Relaxed point defects in GaSbO3 (R-3)

Each is one defect in a periodic cell, named by the atoms that it adds and removes. Nearby atoms may have rearranged, and its site needn't be the most stable one. Unless it was free, the lattice is the bulk crystal's, which may come from another functional.

One interstitial Sb atom (Ga12O36Sb13, charge +2, atomic moments summing to 0.6 μB), loosely relaxed in r2SCAN+rVV10:
61
Lattice="5.0068 -8.672 0 -2.5034 -7.2266 6.7479 -7.5101 -1.4453 -6.7479" pbc="T T T"
Sb -2.508 -7.23 -5.399
O -6.592 -5.714 -4.467
O -6.76 -2.906 -4.498
O -4.123 -10.001 -4.441
O -1.642 -8.724 -4.434
O -4.244 -7.216 -4.436
O -4.127 -4.377 -4.446
Ga -2.481 -10.131 -3.373
Ga -7.463 -4.337 -3.398
Ga -2.477 -4.334 -3.39
Ga -0.008 -8.692 -3.347
Ga -4.978 -8.649 -3.295
Ga -4.958 -5.761 -3.331
O -3.343 -11.604 -2.406
O -0.87 -10.086 -2.262
O -5.886 -10.042 -2.257
O 1.647 -8.742 -2.295
O -8.348 -5.711 -2.33
O -5.867 -4.385 -2.274
O -0.827 -4.379 -2.298
O -3.345 -8.753 -2.231
O -5.764 -7.204 -2.25
O -0.721 -7.228 -2.242
O -3.326 -5.726 -2.247
O -3.235 -2.907 -2.24
Sb 2.494 -7.246 -1.355
Sb 0.016 -11.571 -1.313
Sb -4.99 -11.53 -1.325
Sb -2.457 -7.25 -1.319
Sb -7.507 -7.237 -1.34
Sb -2.272 -4.382 0.606
Sb 0.303 -5.799 1.243
Sb -7.501 -10.12 1.324
Sb -2.495 -10.118 1.303
Sb 2.432 -9.875 1.279
Sb -5.109 -5.843 1.313
O 3.248 -11.645 2.068
O -1.699 -5.681 2.115
O -1.604 -11.629 2.248
O -1.626 -8.594 2.242
O -4.152 -7.286 2.245
O -1.775 -14.472 2.284
O -4.132 -12.966 2.3
O 0.958 -13.015 2.252
O -4.218 -10.118 2.27
O 0.761 -10.087 2.257
O -6.649 -8.631 2.304
O 0.941 -7.321 2.279
Ga 0.004 -11.542 3.337
Ga -2.525 -7.247 3.314
Ga -2.493 -13.005 3.367
Ga -5.006 -8.696 3.368
Ga -0.005 -8.653 3.368
Ga 2.481 -13.007 3.59
O -0.865 -7.198 4.336
O -0.808 -12.975 4.392
O -0.749 -10.103 4.441
O -3.359 -8.608 4.443
O 1.759 -14.504 4.474
O 1.622 -11.573 4.454
Sb -2.468 -10.088 5.384

O in place of one Ga atom (Ga11O37Sb12, charge +1), loosely relaxed in r2SCAN+rVV10:
60
Lattice="5.0068 -8.672 0 -2.5034 -7.2266 6.7479 -7.5101 -1.4453 -6.7479" pbc="T T T"
Sb -2.497 -7.243 -5.371
O -6.732 -3.131 -5.086
O -1.611 -8.718 -4.594
O -6.611 -5.875 -4.611
O -4.072 -4.448 -4.618
O -4.168 -7.316 -4.31
O -4.189 -10.132 -4.241
Ga -7.437 -4.331 -3.766
Ga -5.005 -5.773 -3.471
O -3.041 -10.42 -3.426
Ga -2.477 -4.312 -3.445
Ga -0.198 -8.801 -3.322
Ga -4.965 -8.595 -3.074
O -3.318 -11.56 -2.577
O -5.879 -4.256 -2.614
O -8.343 -5.572 -2.417
O 1.626 -8.701 -2.297
O -0.857 -7.239 -2.32
O -3.408 -5.639 -2.311
O -0.868 -4.409 -2.316
O -3.214 -2.901 -2.292
O -5.838 -7.089 -2.233
O -5.871 -10.071 -2.131
O -0.814 -10.055 -2.026
O -3.527 -8.602 -1.812
Sb 0.024 -11.642 -1.418
Sb -7.594 -7.075 -1.35
Sb -4.983 -11.602 -1.303
Sb 2.517 -7.251 -1.337
Sb -2.516 -7.068 -1.294
Sb -0.052 -2.919 -1.307
Sb -7.387 -10.105 1.196
Sb -2.459 -10.099 1.337
Sb 2.393 -10.146 1.299
Sb 0.015 -5.987 1.339
Sb -5.039 -5.768 1.374
O 3.321 -11.643 2.125
O -4.221 -10.068 2.249
O -1.725 -14.495 2.34
O -4.104 -12.937 2.252
O 0.86 -12.945 2.316
O -1.623 -11.612 2.313
O 0.761 -10.125 2.347
O -1.594 -8.604 2.321
O -4.139 -7.269 2.284
O -1.708 -5.8 2.289
O -6.718 -8.696 2.396
O 0.985 -7.353 2.407
Ga 2.516 -12.998 3.342
Ga -2.497 -13.044 3.373
Ga -0.03 -11.57 3.433
Ga -5.023 -8.641 3.38
Ga -2.5 -7.226 3.395
Ga 0.008 -8.666 3.474
O 1.765 -14.43 4.476
O -0.875 -12.959 4.513
O 1.644 -11.595 4.468
O -0.776 -10.107 4.545
O -3.367 -8.609 4.484
O -0.853 -7.219 4.49

O in place of one Ga atom (Ga11O37Sb12, charge -1), loosely relaxed in r2SCAN+rVV10:
60
Lattice="5.0068 -8.672 0 -2.5034 -7.2266 6.7479 -7.5101 -1.4453 -6.7479" pbc="T T T"
Sb -2.543 -7.207 -5.391
O -6.671 -3.184 -5.135
O -1.62 -8.7 -4.667
O -6.595 -5.867 -4.573
O -4.062 -4.469 -4.559
O -4.17 -7.309 -4.253
O -4.187 -10.107 -4.227
Ga -7.403 -4.283 -3.773
O -3.015 -10.43 -3.43
Ga -0.248 -8.812 -3.356
Ga -4.994 -5.77 -3.398
Ga -2.484 -4.334 -3.392
Ga -4.931 -8.597 -3.024
O -3.327 -11.572 -2.562
O -5.892 -4.261 -2.561
O -8.359 -5.564 -2.425
O 1.619 -8.695 -2.313
O -0.874 -7.262 -2.341
O -0.85 -4.418 -2.306
O -3.207 -2.89 -2.27
O -5.885 -7.1 -2.22
O -3.41 -5.637 -2.234
O -5.889 -10.086 -2.15
O -0.803 -10.048 -2.026
O -3.609 -8.555 -1.685
Sb 0.025 -11.624 -1.364
Sb -7.634 -7.076 -1.354
Sb -4.991 -11.595 -1.305
Sb -0.044 -2.909 -1.322
Sb -2.491 -7.076 -1.195
Sb -7.326 -10.152 1.17
Sb -2.486 -10.116 1.329
Sb 2.422 -10.094 1.293
Sb 0.059 -5.965 1.337
Sb -5.048 -5.782 1.34
O 3.338 -11.618 2.1
O -1.73 -14.495 2.303
O 0.86 -12.957 2.305
O -4.109 -12.925 2.259
O -1.631 -11.625 2.3
O -4.229 -10.083 2.264
O 0.764 -10.127 2.311
O -1.596 -8.613 2.297
O -4.137 -7.279 2.274
O -1.69 -5.795 2.267
O -6.721 -8.688 2.368
O 0.998 -7.356 2.401
Ga 2.527 -12.987 3.31
Ga -2.513 -13.081 3.37
Ga -0.033 -11.579 3.403
Ga 0.016 -8.664 3.447
Ga -5.047 -8.644 3.375
Ga -2.501 -7.223 3.364
O 1.643 -11.584 4.44
O 1.779 -14.424 4.458
O -0.873 -12.965 4.5
O -0.776 -10.113 4.507
O -3.367 -8.601 4.464
O -0.863 -7.231 4.468
Sb 0.022 -14.489 5.397

O in place of one Ga atom (Ga11O37Sb12, charge -3), loosely relaxed in r2SCAN+rVV10:
60
Lattice="5.0068 -8.672 0 -2.5034 -7.2266 6.7479 -7.5101 -1.4453 -6.7479" pbc="T T T"
Sb -5.112 -2.778 -5.239
O -1.624 -8.698 -5.039
O -4.218 -7.194 -4.591
O -4.167 -4.348 -4.459
O -6.639 -5.576 -4.402
O -1.652 -11.311 -4.051
O -4.375 -1.333 -4.124
Ga -4.857 -8.804 -3.666
Ga -2.465 -4.311 -3.483
Ga -4.985 -5.804 -3.393
Ga -1.208 -9.39 -3.3
Ga -2.497 -12.78 -3.078
O -3.126 -9.014 -2.714
O -0.836 -7.466 -2.699
O -5.785 -10.135 -2.546
O -5.673 -7.355 -2.45
O -3.292 -5.719 -2.393
O -0.837 -4.592 -2.372
O -8.273 -5.83 -2.257
O -5.81 -4.469 -2.169
O -3.191 -2.949 -2.224
O 1.865 -8.774 -1.818
O -3.379 -11.808 -1.71
O -0.763 -10.15 -1.622
O -3.145 -8.456 -1.355
Sb -7.346 -7.339 -1.395
Sb -5.221 -11.58 -1.288
Sb -2.039 -6.776 -1.317
Sb 0.158 -11.738 -1.114
Sb -5.046 -14.38 1.075
Sb 2.495 -10.276 1.226
Sb -2.603 -10.097 1.243
Sb -4.744 -5.808 1.179
Sb 0.055 -5.625 1.348
O -1.582 -14.288 1.627
O 3.204 -8.584 1.729
O -4.13 -12.914 2.092
O 0.719 -10.157 2.143
O 1.01 -12.935 2.2
O -1.692 -11.573 2.21
O -1.663 -8.606 2.199
O 0.846 -7.232 2.158
O -1.71 -5.764 2.25
O -4.314 -10.02 2.281
O -4.209 -7.255 2.435
O 3.442 -11.494 2.502
Ga -2.433 -13.285 2.98
Ga -0.023 -11.621 3.235
Ga 0.028 -8.682 3.217
Ga 2.591 -13.005 3.42
Ga -2.495 -7.268 3.38
Ga -5.164 -8.558 3.562
O -0.885 -13.124 4.167
O -0.731 -10.168 4.384
O -3.304 -8.724 4.438
O -0.805 -7.344 4.387
O 1.843 -14.475 4.49
O 1.543 -11.701 4.458
Sb -2.472 -10.266 5.31
Sb 0.093 -14.324 5.443

O in place of one Ga atom (Ga11O37Sb12, charge -5), loosely relaxed in r2SCAN+rVV10:
60
Lattice="5.0068 -8.672 0 -2.5034 -7.2266 6.7479 -7.5101 -1.4453 -6.7479" pbc="T T T"
O -6.642 -3.123 -5.162
O -6.475 -5.889 -4.817
O -4.083 -4.479 -4.559
O -3.98 -7.404 -4.242
O -4.412 -1.45 -4.103
Ga -5.143 -5.841 -3.496
Ga -2.496 -11.956 -3.406
O -2.556 -10.086 -3.405
Ga -0.94 -9.18 -3.361
Ga -4.179 -9.143 -3.437
Ga -2.517 -4.317 -3.395
O -5.931 -4.1 -2.655
O -5.615 -10.16 -2.6
O -1.017 -7.402 -2.601
O -5.874 -7.085 -2.328
O -3.475 -5.611 -2.292
O -0.859 -4.497 -2.349
O -3.223 -2.922 -2.183
O -8.427 -5.855 -1.954
O 1.787 -8.685 -1.912
O -3.331 -11.856 -1.637
O -0.617 -10.019 -1.598
O -3.638 -8.488 -1.647
Sb -2.505 -7.02 -1.264
Sb 0.032 -3.007 -1.348
Sb 0.03 -11.768 -1.224
Sb -5.147 -11.546 -1.206
Sb -7.422 -7.319 -1.238
Sb 2.566 -7.097 -1.2
Sb -5.075 -14.277 1.139
Sb 2.393 -10.349 1.193
Sb -7.302 -10.086 1.235
Sb -0.097 -5.809 1.215
Sb -2.607 -10.079 1.343
Sb -4.782 -5.734 1.337
O -3.904 -15.695 1.601
O 3.054 -8.615 1.556
O -1.557 -14.298 1.989
O 0.738 -7.32 2.033
O -4.11 -12.85 2.167
O 0.686 -10.17 2.212
O 1.019 -12.882 2.345
O -1.681 -11.551 2.292
O -4.354 -10.006 2.331
O -1.698 -8.614 2.304
O -1.744 -5.72 2.386
O -4.186 -7.273 2.456
O 3.456 -11.369 2.584
Ga -2.495 -13.184 3.195
Ga 0.121 -8.604 3.236
Ga -0.025 -11.574 3.374
Ga -2.485 -7.237 3.475
Ga 2.681 -12.936 3.575
Ga -5.159 -8.552 3.599
O -0.927 -13.009 4.374
O -0.789 -7.366 4.444
O -0.712 -10.106 4.479
O -3.336 -8.684 4.534
O 1.771 -14.461 4.559
O 1.561 -11.645 4.551

O in place of one Ga atom (Ga11O37Sb12, charge -2, atomic moments summing to 0.9 μB), loosely relaxed in r2SCAN+rVV10:
60
Lattice="5.0068 -8.672 0 -2.5034 -7.2266 6.7479 -7.5101 -1.4453 -6.7479" pbc="T T T"
O -6.623 -3.116 -5.008
O -1.56 -8.601 -4.799
O -4.249 -10.1 -4.713
O -6.668 -5.75 -4.475
O -4.065 -4.446 -4.548
O -4.194 -7.272 -4.339
O -3.213 -10.468 -3.877
Ga -7.477 -3.985 -3.521
Ga -0.255 -8.789 -3.442
Ga -5.046 -5.748 -3.41
Ga -2.501 -4.326 -3.375
Ga -4.907 -8.597 -3.136
O -5.867 -4.26 -2.49
O -5.768 -10.134 -2.369
O -0.859 -7.259 -2.37
O 1.622 -8.712 -2.269
O -8.369 -5.749 -2.302
O -3.408 -5.656 -2.262
O -0.854 -4.408 -2.279
O -3.24 -2.887 -2.264
O -0.83 -10.039 -2.162
O -5.832 -7.138 -2.235
O -3.24 -11.804 -1.963
O -3.527 -8.59 -1.873
Sb -0.02 -11.551 -1.355
Sb 2.503 -7.269 -1.315
Sb -7.557 -7.184 -1.295
Sb 0.003 -2.913 -1.313
Sb -4.988 -11.615 -1.242
Sb -2.497 -7.114 -1.245
Sb 2.326 -10.331 1.181
Sb -7.32 -10.136 1.164
Sb -5.049 -14.347 1.282
Sb -2.487 -10.121 1.362
Sb -5.006 -5.781 1.37
Sb 0.027 -5.821 1.376
O -1.69 -14.47 2.326
O -4.103 -12.894 2.263
O 0.898 -12.948 2.312
O -1.626 -11.626 2.33
O 3.348 -11.576 2.277
O 0.713 -10.15 2.256
O -4.222 -10.079 2.299
O -6.671 -8.646 2.327
O -1.607 -8.627 2.328
O -4.126 -7.287 2.305
O -1.735 -5.795 2.296
O 0.94 -7.284 2.353
Ga -2.507 -13.062 3.379
Ga 2.554 -13.012 3.426
Ga -0.01 -11.586 3.433
Ga 0.056 -8.658 3.405
Ga -5.049 -8.643 3.406
Ga -2.491 -7.241 3.404
O 1.744 -14.471 4.5
O -0.878 -12.966 4.524
O 1.629 -11.628 4.465
O -0.742 -10.111 4.513
O -3.366 -8.62 4.505
O -0.849 -7.296 4.493

O in place of one Ga atom (Ga11O37Sb12, charge -4, atomic moments summing to 0.9 μB), loosely relaxed in r2SCAN+rVV10:
60
Lattice="5.0068 -8.672 0 -2.5034 -7.2266 6.7479 -7.5101 -1.4453 -6.7479" pbc="T T T"
O -6.67 -2.893 -4.954
O -6.472 -5.87 -4.912
O -4.103 -4.421 -4.578
O -4.031 -7.327 -4.379
Ga -4.602 -8.967 -3.579
Ga -5.15 -5.788 -3.557
Ga -0.951 -9.161 -3.518
Ga -2.5 -4.319 -3.454
O -2.776 -9.926 -3.438
Ga -2.525 -11.9 -3.277
O -1.017 -7.422 -2.686
O -5.964 -4.169 -2.618
O -5.67 -10.201 -2.5
O -5.856 -7.113 -2.435
O -3.47 -5.62 -2.355
O -0.871 -4.526 -2.356
O -3.232 -2.92 -2.261
O -0.762 -10.117 -1.851
O 1.775 -8.737 -1.917
O -3.419 -14.554 -1.778
O -3.636 -8.549 -1.831
O -3.297 -11.769 -1.556
Sb -2.513 -7.063 -1.378
Sb 0.041 -11.752 -1.289
Sb 0.001 -3.038 -1.347
Sb -7.322 -7.341 -1.194
Sb 2.542 -7.141 -1.198
Sb -5.143 -11.553 -1.131
Sb -5.07 -14.256 1.054
Sb -7.355 -10.058 1.214
Sb 2.398 -10.437 1.254
Sb -0.019 -5.932 1.314
Sb -4.745 -5.725 1.345
Sb -2.531 -10.042 1.36
O -3.946 -15.737 1.498
O 3.044 -8.67 1.534
O -1.535 -14.293 1.965
O -4.101 -12.857 2.119
O -1.66 -11.544 2.297
O 0.695 -10.185 2.257
O -4.301 -10.008 2.29
O -1.619 -8.569 2.342
O 0.926 -7.315 2.319
O 1.075 -12.894 2.372
O -6.857 -8.615 2.525
O -4.131 -7.259 2.459
O -1.627 -5.72 2.5
O 3.482 -11.365 2.69
Ga -2.481 -13.176 3.159
Ga 0.004 -11.612 3.402
Ga 0.086 -8.675 3.374
Ga -5.137 -8.55 3.549
Ga -2.457 -7.232 3.541
Ga 2.735 -12.95 3.673
O -0.922 -13.041 4.364
O -0.724 -10.159 4.519
O -3.329 -8.712 4.521
O 1.766 -14.474 4.594
O 1.587 -11.654 4.604
O -0.788 -7.386 4.568

O in place of one Sb atom (Ga12O37Sb11, charge +1), loosely relaxed in r2SCAN+rVV10:
60
Lattice="5.0068 -8.672 0 -2.5034 -7.2266 6.7479 -7.5101 -1.4453 -6.7479" pbc="T T T"
O -4.132 -10.075 -4.477
O -1.624 -8.731 -4.456
O -4.225 -7.236 -4.453
O -6.618 -5.73 -4.469
O -4.085 -4.395 -4.456
O -6.715 -2.897 -4.486
Ga -2.49 -10.138 -3.39
Ga -5.007 -8.697 -3.384
Ga -0.021 -8.677 -3.35
Ga -5.005 -5.814 -3.354
Ga -7.486 -4.345 -3.385
Ga -2.536 -4.419 -3.281
O -3.239 -11.576 -2.293
O -5.898 -10.093 -2.316
O -0.845 -10.087 -2.292
O -3.375 -8.771 -2.286
O 1.624 -8.675 -2.251
O -5.776 -7.261 -2.279
O -8.35 -5.744 -2.292
O -5.845 -4.388 -2.301
O -0.869 -4.384 -2.286
O -3.217 -2.882 -2.335
O -0.789 -7.275 -2.18
O -3.393 -5.768 -2.195
Sb 0.027 -11.573 -1.337
Sb -4.948 -11.518 -1.313
Sb -7.507 -7.259 -1.335
Sb -2.551 -7.316 -1.244
Sb -5.002 -14.453 1.343
Sb -7.48 -10.122 1.333
Sb 2.507 -10.122 1.313
Sb -5.048 -5.761 1.342
Sb 0.004 -5.762 1.303
O -2.696 -10.268 1.702
O -2.029 -11.349 2.041
O -4.023 -10.225 2.145
O -1.596 -8.498 2.205
O 0.882 -7.27 2.235
O -1.739 -5.748 2.24
O -1.774 -14.395 2.311
O 0.828 -12.919 2.296
O 3.376 -11.617 2.275
O 0.781 -10.149 2.278
O -6.596 -8.617 2.292
O -4.182 -7.252 2.298
O -4.163 -12.996 2.388
Ga -0.021 -8.662 3.283
Ga -2.491 -7.222 3.302
Ga 2.542 -13.008 3.368
Ga -5.026 -8.585 3.429
Ga -2.584 -13.081 3.499
Ga 0.134 -11.536 3.45
O -0.841 -10.151 4.309
O 1.732 -14.457 4.439
O -0.893 -12.879 4.396
O -3.363 -8.66 4.371
O -0.875 -7.289 4.447
O 1.695 -11.627 4.526
Sb 0.014 -14.383 5.399
Sb -2.485 -10.107 5.384

O in place of one Sb atom (Ga12O37Sb11, charge -1), loosely relaxed in r2SCAN+rVV10:
60
Lattice="5.0068 -8.672 0 -2.5034 -7.2266 6.7479 -7.5101 -1.4453 -6.7479" pbc="T T T"
Sb -2.581 -7.184 -5.391
O -4.086 -10.086 -4.482
O -6.571 -2.898 -4.458
O -1.665 -8.637 -4.441
O -4.283 -7.28 -4.399
O -6.659 -5.828 -4.377
O -4.26 -4.603 -4.406
Ga -2.417 -10.144 -3.435
Ga -7.433 -4.321 -3.423
Ga -2.6 -4.317 -3.426
Ga -4.97 -8.739 -3.326
Ga -0.031 -8.565 -3.336
Ga -5.038 -5.857 -3.231
O -0.9 -4.314 -2.408
O -3.24 -11.582 -2.337
O -3.33 -8.768 -2.278
O 1.658 -8.673 -2.314
O -0.747 -7.144 -2.255
O -8.364 -5.759 -2.306
O -5.824 -10.11 -2.229
O -0.871 -10.002 -2.232
O -5.798 -7.316 -2.185
O -3.355 -5.767 -2.21
O -5.902 -4.418 -2.184
O -3.35 -2.873 -2.245
Sb -4.909 -11.619 -1.304
Sb -0.054 -11.527 -1.268
Sb -7.582 -7.281 -1.322
Sb -2.478 -7.285 -1.285
Sb 2.555 -10.133 1.319
Sb -5.018 -5.761 1.291
Sb 0.063 -5.826 1.331
Sb -7.132 -10.127 1.379
O -4.998 -10.122 2.032
O 3.432 -11.661 2.232
O -1.533 -11.383 2.196
O -1.515 -8.86 2.186
O -4.144 -7.275 2.213
O -1.72 -5.864 2.207
O -1.727 -14.315 2.261
O -4.161 -12.936 2.288
O 0.887 -12.948 2.257
O -2.312 -10.121 2.275
O -6.751 -8.382 2.273
O 0.879 -7.342 2.305
O 0.903 -10.135 2.352
Ga 2.552 -13.043 3.332
Ga -2.52 -12.91 3.325
Ga -5.094 -8.674 3.265
Ga -2.517 -7.296 3.271
Ga 0.077 -11.55 3.401
Ga 0.061 -8.726 3.422
O -3.405 -8.661 4.303
O 1.758 -14.49 4.402
O -0.864 -12.909 4.428
O -0.902 -7.331 4.401
O 1.697 -11.666 4.474
O -0.731 -10.134 4.519
Sb -2.533 -10.091 5.34
Sb 0.036 -14.424 5.368

O in place of one Sb atom (Ga12O37Sb11, charge -3), loosely relaxed in r2SCAN+rVV10:
60
Lattice="5.0068 -8.672 0 -2.5034 -7.2266 6.7479 -7.5101 -1.4453 -6.7479" pbc="T T T"
Sb -2.621 -7.329 -5.275
O -4.336 -4.601 -4.384
O -4.039 -10.028 -4.317
O -6.633 -2.906 -4.346
O -1.691 -8.682 -4.218
O -4.215 -7.256 -4.181
O -6.738 -5.912 -4.229
Ga -2.645 -4.277 -3.482
Ga -7.451 -4.353 -3.314
Ga -2.417 -10.184 -3.213
Ga -4.938 -8.709 -3.11
Ga -0.046 -8.647 -3.129
Ga -5.091 -5.834 -3.148
O -3.242 -2.839 -2.3
O -3.294 -11.594 -2.211
O -5.9 -10.133 -2.187
O 1.681 -8.665 -2.222
O -0.771 -7.112 -2.172
O -3.354 -5.695 -2.16
O -3.412 -14.361 -2.1
O -5.904 -4.383 -2.083
O -0.866 -10.059 -2.011
O -3.336 -8.771 -2.039
O -5.783 -7.274 -1.989
Sb -4.985 -11.604 -1.219
Sb -7.621 -7.285 -1.221
Sb -2.499 -7.182 -1.175
Sb -0.007 -11.585 -1.032
O -1.743 -11.386 0.5
Sb -5.169 -5.581 1.313
Sb -7.238 -10.126 1.432
Sb 2.674 -10.032 1.372
Sb -0.09 -6.026 1.439
O -1.349 -12.068 1.763
O -5.068 -10.12 1.891
O -1.231 -7.926 1.913
O -4.241 -12.982 2.239
O 0.885 -10.061 2.19
O -4.257 -7.16 2.157
O 0.957 -12.961 2.325
O -1.799 -5.55 2.304
O -1.822 -14.526 2.352
O 3.4 -11.544 2.378
O -6.852 -8.458 2.401
O 1.128 -7.263 2.402
Ga -2.534 -7.144 3.096
Ga -2.572 -12.996 3.192
Ga 0.036 -11.511 3.156
Ga -5.103 -8.667 3.177
Ga 0.02 -8.586 3.215
Ga 2.518 -12.939 3.498
O -0.883 -10.069 4.05
O -3.334 -8.652 3.996
O -3.347 -11.481 4.054
O -0.926 -12.83 4.29
O -0.901 -7.257 4.423
O 1.716 -14.475 4.482
O 1.556 -11.582 4.5
Sb -2.54 -10.048 5.086
Sb -0.039 -14.296 5.347

O in place of one Sb atom (Ga12O37Sb11, charge -5), loosely relaxed in r2SCAN+rVV10:
60
Lattice="5.0068 -8.672 0 -2.5034 -7.2266 6.7479 -7.5101 -1.4453 -6.7479" pbc="T T T"
Sb -2.519 -7.243 -5.298
O -4.049 -9.947 -4.584
O -6.572 -2.889 -4.564
O -6.653 -5.899 -4.439
O -1.616 -8.68 -4.301
O -4.185 -7.213 -4.283
O -4.194 -4.508 -4.302
O -4.3 -1.43 -3.939
Ga -7.44 -4.341 -3.604
Ga -2.446 -10.177 -3.483
Ga -2.481 -4.259 -3.344
Ga -4.945 -8.706 -3.225
Ga -5.062 -5.795 -3.227
Ga -0.053 -8.718 -2.936
O -3.44 -11.563 -2.672
O -0.71 -4.437 -2.497
O -8.342 -5.654 -2.284
O -6.001 -4.371 -2.262
O -5.834 -10.089 -2.238
O -3.38 -8.734 -2.162
O -5.752 -7.217 -2.09
O -3.367 -5.676 -2.142
O -1.137 -10.069 -2.016
O 1.718 -8.701 -2.034
O -0.813 -7.207 -2.041
O -2.491 -2.813 -2.018
Sb -0.33 -2.787 -1.537
Sb -7.562 -7.174 -1.297
Sb -4.757 -11.563 -1.213
Sb -2.601 -7.222 -1.171
Sb -0.936 -11.667 -0.792
O -2.761 -11.908 -0.249
Sb 2.523 -10.027 1.289
Sb -0.086 -6.094 1.349
Sb -0.263 -14.063 1.468
Sb -7.025 -10.062 1.468
O -1.22 -7.966 1.915
O -4.913 -10.056 2.035
O -1.296 -12.201 2.145
O 3.409 -11.586 2.107
O -4.29 -7.061 2.229
O -1.755 -5.527 2.233
O 0.845 -10.093 2.297
O -4.17 -13.005 2.396
O 1.022 -12.887 2.391
O 1.105 -7.286 2.355
O -1.826 -14.667 2.53
Ga -2.494 -7.076 3.038
Ga -4.969 -8.606 3.345
Ga 0.003 -8.625 3.326
Ga -2.448 -13.081 3.353
Ga 2.563 -12.886 3.446
Ga 0 -11.53 3.398
O -3.157 -8.544 3.965
O -0.922 -10.064 4.24
O -0.817 -7.174 4.41
O 1.828 -14.455 4.494
O -0.796 -12.966 4.605
O 1.691 -11.57 4.551
Sb 0.158 -14.397 5.528

O in place of one Sb atom (Ga12O37Sb11, charge -2, atomic moments summing to 0.8 μB), loosely relaxed in r2SCAN+rVV10:
60
Lattice="5.0068 -8.672 0 -2.5034 -7.2266 6.7479 -7.5101 -1.4453 -6.7479" pbc="T T T"
Sb -2.572 -7.27 -5.355
O -6.601 -2.92 -4.458
O -4.052 -10.064 -4.394
O -1.66 -8.688 -4.355
O -6.747 -5.93 -4.355
O -4.285 -4.61 -4.446
O -4.203 -7.284 -4.297
Ga -2.612 -4.322 -3.49
Ga -2.404 -10.191 -3.355
Ga -7.453 -4.372 -3.443
Ga -0.034 -8.627 -3.259
Ga -5.095 -5.875 -3.29
Ga -4.923 -8.72 -3.19
O -0.904 -4.289 -2.478
O -3.223 -11.597 -2.281
O 1.666 -8.678 -2.285
O -3.292 -2.864 -2.297
O -5.841 -10.122 -2.185
O -0.85 -10.063 -2.167
O -0.773 -7.182 -2.186
O -8.409 -5.683 -2.194
O -3.37 -5.719 -2.218
O -5.894 -4.42 -2.218
O -3.312 -8.782 -2.149
O -5.756 -7.267 -2.078
Sb 0.029 -11.602 -1.276
Sb -7.564 -7.208 -1.254
Sb -4.896 -11.584 -1.249
Sb -2.53 -7.214 -1.229
O -1.865 -11.372 0.909
Sb -5.081 -5.671 1.311
Sb -7.177 -10.127 1.392
Sb 2.546 -10.044 1.359
Sb -0.155 -6.106 1.427
O -4.977 -10.132 1.965
O -1.265 -7.987 2.017
O -1.651 -11.623 2.213
O -4.205 -7.193 2.182
O -1.773 -14.397 2.319
O -4.191 -12.99 2.292
O 0.82 -12.887 2.319
O 3.365 -11.551 2.311
O 0.823 -10.083 2.3
O -6.771 -8.429 2.32
O -1.873 -5.576 2.271
O 1.098 -7.298 2.401
Ga -5.06 -8.665 3.182
Ga -2.51 -7.159 3.193
Ga 0.012 -8.589 3.312
Ga -2.591 -13.007 3.366
Ga 2.495 -12.935 3.442
Ga 0.043 -11.482 3.38
O -3.348 -8.659 4.108
O -0.843 -10.038 4.303
O -0.928 -12.839 4.434
O 1.691 -14.452 4.461
O 1.617 -11.591 4.532
O -0.89 -7.222 4.488
Sb -2.566 -10.042 5.252
Sb -0.037 -14.371 5.389

O in place of one Sb atom (Ga12O37Sb11, charge -4, atomic moments summing to 0.8 μB), loosely relaxed in r2SCAN+rVV10:
60
Lattice="5.0068 -8.672 0 -2.5034 -7.2266 6.7479 -7.5101 -1.4453 -6.7479" pbc="T T T"
Sb -2.543 -7.243 -5.316
O -4.059 -9.97 -4.558
O -6.568 -2.907 -4.578
O -6.637 -5.921 -4.391
O -1.61 -8.676 -4.345
O -4.191 -7.22 -4.272
O -4.218 -4.499 -4.248
O -4.297 -1.42 -4.012
Ga -7.425 -4.366 -3.627
Ga -2.416 -10.17 -3.534
Ga -2.486 -4.27 -3.349
Ga -4.921 -8.695 -3.212
Ga -5.053 -5.805 -3.182
Ga -0.029 -8.699 -3.005
O -3.343 -11.582 -2.664
O -0.712 -4.424 -2.53
O -3.347 -8.76 -2.177
O -8.342 -5.655 -2.238
O -6.039 -4.358 -2.198
O -5.774 -10.097 -2.141
O -1.104 -10.057 -2.056
O 1.717 -8.704 -2.083
O -5.739 -7.232 -2.058
O -0.798 -7.203 -2.09
O -3.359 -5.693 -2.13
O -2.509 -2.812 -2.042
Sb -0.356 -2.787 -1.536
Sb -4.688 -11.543 -1.297
Sb -7.565 -7.2 -1.277
Sb -2.569 -7.239 -1.18
Sb -1.047 -11.603 -0.816
O -2.911 -11.677 -0.18
Sb 2.514 -10.044 1.305
Sb -7.03 -10.097 1.447
Sb -0.074 -6.119 1.395
Sb -0.223 -14.051 1.457
O -1.221 -7.958 1.907
O -4.933 -10.086 1.996
O -1.298 -12.197 2.097
O 3.397 -11.59 2.144
O -4.277 -7.056 2.213
O -1.746 -5.53 2.252
O -4.184 -13.003 2.361
O 1.021 -12.868 2.445
O 0.864 -10.094 2.36
O 1.102 -7.325 2.424
O -1.815 -14.647 2.473
Ga -2.503 -7.078 3.047
Ga -2.462 -13.076 3.318
Ga -4.974 -8.615 3.303
Ga -0.043 -8.639 3.32
Ga -0.031 -11.531 3.403
Ga 2.573 -12.904 3.481
O -3.166 -8.565 3.938
O -0.917 -10.068 4.258
O -0.819 -7.191 4.414
O 1.827 -14.461 4.508
O -0.802 -12.966 4.576
O 1.72 -11.557 4.632
Sb 0.133 -14.407 5.512
